Relaxed structures from a DFT study of interstitial Co in SiC (P63mc)

They can include metastable forms and reference structures, such as a clean host or a free molecule. Learned potentials proposed many of the starting structures, and made any amorphous part.

A periodic cell (C80CoSi80, charge -1), relaxed in HSE06:
161
Lattice="-6.1558 10.6622 0 7.6948 -2.6655 -10.0772 -12.3116 -5.3311 0" pbc="T T T"
Si -0.008 -5.336 -10.074
Si -4.618 -2.665 -10.073
Si -1.538 -2.663 -10.074
Si 4.612 -2.666 -10.074
Si -6.155 -0.001 -10.073
Si -4.614 2.666 -10.073
Si -0.002 5.328 -10.075
Co -9.235 3.553 -8.8
C -6.171 -5.323 -8.193
C -7.692 -2.664 -8.19
C -4.619 -2.653 -8.186
C 1.533 -2.663 -8.19
C 4.596 -2.672 -8.187
C -1.535 -2.648 -8.187
C -9.233 -0.017 -8.192
C -6.145 -0.008 -8.185
C -3.075 0.001 -8.189
C 0.003 0.005 -8.192
C 3.076 0.001 -8.192
C -10.867 2.611 -8.15
C -4.598 2.661 -8.184
C -1.535 2.66 -8.191
C 1.541 2.665 -8.192
C -6.14 5.34 -8.189
C -3.078 5.328 -8.188
C -0.013 5.317 -8.188
C -3.077 -5.225 -8.149
C -7.602 2.614 -8.149
Si -6.153 -3.551 -7.561
Si -3.078 -3.534 -7.551
Si -0.005 -3.548 -7.56
Si -7.689 -0.887 -7.561
Si -4.616 -0.889 -7.558
Si -1.535 -0.882 -7.562
Si 1.539 -0.887 -7.564
Si 4.614 -0.894 -7.564
Si -3.07 1.775 -7.559
Si 0.005 1.779 -7.563
Si 3.081 1.779 -7.564
Si -4.615 4.438 -7.559
Si -1.542 4.435 -7.56
Si 1.535 4.444 -7.564
Si -3.088 7.107 -7.56
Si -0.021 7.096 -7.552
Si -4.649 -6.202 -7.531
Si -9.234 1.741 -7.531
Si -6.137 1.768 -7.55
Si -7.663 4.461 -7.529
C -7.692 -6.223 -5.67
C -9.231 -3.553 -5.671
C -6.154 -3.554 -5.664
C -3.078 -3.538 -5.653
C -10.773 -0.884 -5.67
C -7.693 -0.887 -5.663
C -4.616 -0.888 -5.661
C -1.539 -0.885 -5.669
C 1.539 -0.888 -5.671
C -12.328 1.768 -5.655
C -6.14 1.769 -5.651
C -3.073 1.775 -5.663
C 0.003 1.779 -5.67
C -4.618 4.44 -5.661
C -1.542 4.439 -5.664
C -6.159 7.109 -5.663
C -3.084 7.106 -5.664
C -9.233 1.775 -5.645
C -10.775 4.444 -5.646
C -7.691 4.445 -5.644
Si 3.082 -0.002 -5.05
Si -6.156 -5.332 -5.036
Si -7.693 -2.665 -5.044
Si -4.616 -2.663 -5.036
Si -1.541 -2.661 -5.038
Si -9.234 0 -5.036
Si -6.153 -0.001 -5.036
Si -3.077 -0.001 -5.041
Si -0.002 0 -5.049
Si -10.78 2.661 -5.045
Si -7.688 2.662 -5.045
Si -4.613 2.663 -5.036
Si -1.537 2.664 -5.043
Si 1.541 2.671 -5.05
Si -9.234 5.339 -5.045
Si -6.155 5.332 -5.034
Si -3.079 5.33 -5.04
Si -0.004 5.33 -5.039
Si -4.62 7.997 -5.044
Si -1.543 7.994 -5.039
C -9.229 -5.333 -3.171
C -10.772 -2.66 -3.171
C -7.694 -2.665 -3.157
C -12.312 -0.002 -3.151
C -3.079 -0.001 -3.153
C -0.004 -0.002 -3.171
C -13.852 2.666 -3.151
C -1.538 2.665 -3.156
C -3.077 5.331 -3.15
C -7.694 7.998 -3.15
C -4.617 7.997 -3.157
C -4.619 -2.665 -3.146
C -9.234 -0.001 -3.15
C -6.156 -0.003 -3.146
C -10.775 2.664 -3.15
C -7.692 2.665 -3.149
C -4.613 2.666 -3.147
C -12.313 5.332 -3.149
C -9.234 5.333 -3.15
C -6.153 5.333 -3.146
Si -10.772 -4.442 -2.544
Si -7.697 -4.442 -2.524
Si -12.31 -1.779 -2.525
Si -9.234 -1.779 -2.524
Si -6.158 -1.779 -2.515
Si -3.078 -1.777 -2.518
Si -13.849 0.889 -2.519
Si -10.773 0.887 -2.519
Si -7.695 0.889 -2.519
Si -4.617 0.887 -2.518
Si -1.538 0.888 -2.526
Si -15.391 3.556 -2.525
Si -12.313 3.554 -2.519
Si -9.234 3.554 -2.524
Si -6.155 3.554 -2.519
Si -3.075 3.554 -2.517
Si -10.773 6.219 -2.518
Si -7.695 6.221 -2.519
Si -4.615 6.223 -2.517
Si -6.155 8.887 -2.524
C -10.773 -4.442 -0.733
C -12.32 -1.767 -0.635
C -9.224 -1.766 -0.634
C -6.159 -1.779 -0.622
C -13.849 0.89 -0.625
C -10.773 0.888 -0.624
C -7.695 0.892 -0.625
C -4.621 0.888 -0.625
C -1.555 0.891 -0.635
C -15.385 3.542 -0.635
C -12.311 3.554 -0.623
C -9.234 3.553 -0.627
C -6.154 3.556 -0.625
C -3.075 3.554 -0.625
C -13.836 6.223 -0.633
C -10.769 6.219 -0.624
C -7.695 6.217 -0.625
C -4.614 6.223 -0.625
C -9.236 8.884 -0.624
C -6.161 8.871 -0.634
Si -13.842 -2.67 0
Si -10.772 -2.632 -0.023
Si -15.387 0.001 -0.002
Si -6.159 -0.001 -0.001
Si -0.03 -0.017 -0.024
Si -16.927 2.676 0.001
Si -10.773 2.665 -0.001
Si -7.693 2.668 -0.003
Si -4.614 2.666 -0.003
Si -15.36 5.315 -0.023
Si -9.232 5.329 -0.002
Si -6.152 5.334 -0.003
Si -10.775 7.996 0
